Relaxed structures: Fd-3m SrPd2(111) on Pm-3m CuAu3(111)

1 cell of SrPd2(111) on 1 of CuAu3(111), with [1-10] along [10-1]; the film is strained by +2.1% and +2.1% in the plane and −1.7% along its normal. The learned potential PET-MAD placed the film on the substrate, for up to three pairs of terminations. DFT then relaxed up to 6 Å on each side of the interface, with the rest of the substrate held and the rest of the film rigid, and the same atoms of each slab alone.

The interface (15 Au, 5 Cu, 12 Pd and 6 Sr atoms), relaxed in r2SCAN+rVV10:
38
Lattice="5.6551 0 0 -2.8276 4.8975 0 0 0 38.4" pbc="T T F"
Au 1.398 0.812 7.22
Au 4.26 0.805 7.219
Au 2.833 3.287 7.22
Cu 0.002 3.27 7.398
Au 2.827 0.01 9.599
Cu 5.649 0.004 9.572
Au 1.422 2.447 9.598
Au 4.235 2.446 9.599
Au 0 1.633 11.898
Cu 2.827 1.633 11.898
Au -1.414 4.081 11.898
Au 1.414 4.081 11.898
Au 1.42 0.825 14.204
Au 4.207 0.813 14.198
Cu -0.009 3.293 14.155
Au 2.826 3.276 14.183
Cu -0.008 0.079 16.394
Au -1.377 2.524 16.466
Au 1.383 2.553 16.471
Au 2.805 0.084 16.737
Pd 0.021 1.513 18.613
Sr 2.853 3.235 19.053
Pd 1.456 0.713 20.788
Pd 4.248 0.711 20.786
Pd 0.028 3.179 20.789
Sr 2.854 3.156 22.419
Pd 0.027 4.785 23.013
Sr 0.026 1.523 23.472
Pd 2.856 1.526 25.202
Pd -1.384 3.969 25.206
Pd 1.441 3.974 25.202
Sr 0.025 1.522 26.885
Pd 2.856 3.157 27.422
Sr 0.026 4.79 27.886
Pd 1.426 2.332 29.625
Pd 4.282 2.335 29.625
Pd 2.853 4.809 29.627
Sr 0.028 4.793 31.199

The strained slab of Fd-3m SrPd2(111) alone (12 Pd and 6 Sr atoms), relaxed in r2SCAN+rVV10:
18
Lattice="5.6551 0 0 -2.8276 4.8975 0 0 0 25.6" pbc="T T F"
Pd 0.022 1.524 6.527
Sr 2.851 3.155 6.781
Pd 1.456 0.695 8.633
Pd 4.252 0.692 8.633
Pd 0.028 3.172 8.634
Sr 2.856 3.151 10.257
Pd 0.028 4.784 10.841
Sr 0.027 1.519 11.328
Pd 2.854 1.521 13.039
Pd -1.385 3.965 13.042
Pd 1.439 3.97 13.038
Sr 0.024 1.518 14.722
Pd 2.854 3.152 15.259
Sr 0.024 4.785 15.723
Pd 1.425 2.328 17.461
Pd 4.28 2.33 17.461
Pd 2.852 4.804 17.463
Sr 0.026 4.789 19.036

The interface (15 Au, 5 Cu, 12 Pd and 6 Sr atoms), relaxed in r2SCAN+rVV10:
38
Lattice="5.6551 0 0 -2.8276 4.8975 0 0 0 38.4" pbc="T T F"
Au 1.398 0.812 7.426
Au 4.26 0.805 7.426
Au 2.833 3.287 7.426
Cu 0.002 3.27 7.604
Au 2.827 0.01 9.805
Cu 5.649 0.004 9.778
Au 1.422 2.447 9.804
Au 4.235 2.446 9.805
Au 0 1.633 12.104
Cu 2.827 1.633 12.104
Au -1.414 4.081 12.104
Au 1.414 4.081 12.104
Au 1.446 0.847 14.369
Au 4.19 0.85 14.363
Au 2.809 3.232 14.388
Cu -0.016 3.272 14.631
Cu -0.005 0.032 16.23
Au 1.393 2.436 16.98
Au 4.223 2.433 16.984
Au -0.021 4.881 16.983
Sr 2.806 4.859 18.808
Pd 1.391 2.411 20.059
Pd 4.23 2.414 20.064
Pd -0.02 4.845 20.066
Sr 2.81 4.85 21.914
Pd -0.013 3.215 22.302
Sr 2.812 1.585 22.786
Pd -0.012 1.587 24.531
Pd -1.432 4.037 24.527
Pd 1.395 4.035 24.527
Sr 2.816 1.585 26.211
Pd 2.812 4.851 26.715
Sr -0.014 3.217 27.282
Pd 1.388 0.765 28.893
Pd 4.236 0.765 28.897
Pd 2.813 3.231 28.893
Sr -0.013 3.219 30.737
Pd 2.807 1.591 30.999

The strained slab of Fd-3m SrPd2(111) alone (12 Pd and 6 Sr atoms), relaxed in r2SCAN+rVV10:
18
Lattice="5.6551 0 0 -2.8276 4.8975 0 0 0 25.6" pbc="T T F"
Sr 2.811 4.848 6.546
Pd 1.409 2.393 8.127
Pd 4.22 2.394 8.133
Pd -0.016 4.854 8.133
Sr 2.817 4.845 9.875
Pd -0.011 3.212 10.335
Sr 2.818 1.579 10.875
Pd -0.003 1.579 12.566
Pd -1.423 4.029 12.562
Pd 1.404 4.028 12.562
Sr 2.825 1.577 14.246
Pd 2.821 4.843 14.75
Sr -0.005 3.21 15.316
Pd 1.397 0.757 16.928
Pd 4.245 0.757 16.932
Pd 2.822 3.223 16.928
Sr -0.004 3.211 18.772
Pd 2.816 1.583 19.033
